Relaxed surfaces of GdB2O5H (P21/c)

Miller indices refer to the conventional cell with roughly a = 4.5 Å, b = 7.2 Å, c = 9.4 Å, beta = 90.4°. A slab's termination, or an adsorbate's site, needn't be the most stable one. Unless it was free, the lattice is the bulk crystal's, which may come from another functional.

A (100) slab (24 B, 12 Gd, 12 H and 60 O atoms), relaxed in r2SCAN:
108
Lattice="7.3681 0 0 0 9.1883 0 0 0 29.0381" pbc="T T F"
H 1.803 0.478 7.981
O 1.814 4.089 7.954
H 1.881 5.072 7.981
O 1.87 8.684 7.954
B 2.825 3.181 8.14
B 0.859 7.776 8.14
O 4.181 3.435 8.214
O 6.871 8.029 8.214
O 2.421 1.95 8.508
O 1.263 6.545 8.508
B 4.989 4.533 8.577
B 6.064 9.127 8.577
O 6.529 1.181 8.82
O 6.299 4.213 8.817
O 4.523 5.775 8.82
O 4.753 8.807 8.817
Gd 0.554 2.876 9.735
Gd 3.13 7.47 9.735
Gd 4.42 1.553 9.961
Gd 6.632 6.147 9.961
H 3.152 4.089 10.759
H 0.532 8.683 10.759
O 2.971 3.138 10.942
O 0.713 7.732 10.942
O 2.859 0.286 10.98
O 0.825 4.88 10.98
O 0.662 1.181 11.364
O 6.141 2.612 11.43
O 3.022 5.776 11.364
O 4.911 7.206 11.43
O 5.769 0.269 11.508
O 5.283 4.863 11.508
B 6.678 1.321 11.936
B 4.374 5.916 11.936
B 1.953 0.672 12.024
B 1.731 5.266 12.024
B 2.976 3.063 12.435
B 5.616 3.706 12.362
B 0.708 7.657 12.435
B 5.436 8.3 12.362
O 2.454 1.774 12.926
O 2.127 4.146 12.931
O 1.23 6.368 12.926
O 1.557 8.74 12.931
O 4.349 3.163 12.977
O 6.703 7.757 12.977
O 6.744 1.312 13.438
O 6.534 4.023 13.41
O 4.308 5.906 13.438
O 4.518 8.617 13.41
H 7.082 0.419 13.644
H 3.971 5.013 13.644
Gd 4.491 1.385 14.541
Gd 0.807 2.938 14.499
Gd 6.561 5.979 14.541
Gd 2.877 7.533 14.499
H 3.398 3.904 15.396
H 0.286 8.498 15.396
O 2.85 0.3 15.63
O 3.06 3.011 15.602
O 0.834 4.894 15.63
O 0.624 7.605 15.602
O 5.812 0.177 16.108
O 0.665 1.16 16.063
O 6.138 2.549 16.114
O 5.24 4.771 16.108
O 3.019 5.754 16.063
O 4.915 7.143 16.114
B 6.66 1.26 16.605
B 4.392 5.854 16.605
B 1.932 0.617 16.678
B 1.752 5.211 16.678
B 5.637 3.651 17.016
B 5.416 8.245 17.016
B 2.994 3.002 17.104
B 0.69 7.596 17.104
O 2.085 4.054 17.532
O 1.599 8.648 17.532
O 2.457 1.711 17.61
O 1.227 6.306 17.61
O 4.346 3.142 17.676
O 6.706 7.736 17.676
O 6.655 1.185 18.098
O 6.543 4.037 18.059
O 4.397 5.779 18.098
O 4.509 8.631 18.059
H 6.837 0.234 18.281
H 4.216 4.829 18.281
Gd 0.736 2.77 19.079
Gd 2.948 7.364 19.079
Gd 4.238 1.447 19.305
Gd 6.814 6.042 19.305
O 2.615 0.11 20.224
O 2.845 3.142 20.22
O 1.069 4.705 20.224
O 0.839 7.736 20.22
O 6.105 2.372 20.532
B 2.379 4.384 20.463
O 4.947 6.966 20.532
B 1.305 8.979 20.463
O 0.497 0.888 20.826
O 3.187 5.482 20.826
B 6.509 1.141 20.9
B 4.543 5.735 20.9
O 5.498 0.233 21.085
H 5.487 3.845 21.059
O 5.554 4.827 21.085
H 5.565 8.439 21.059
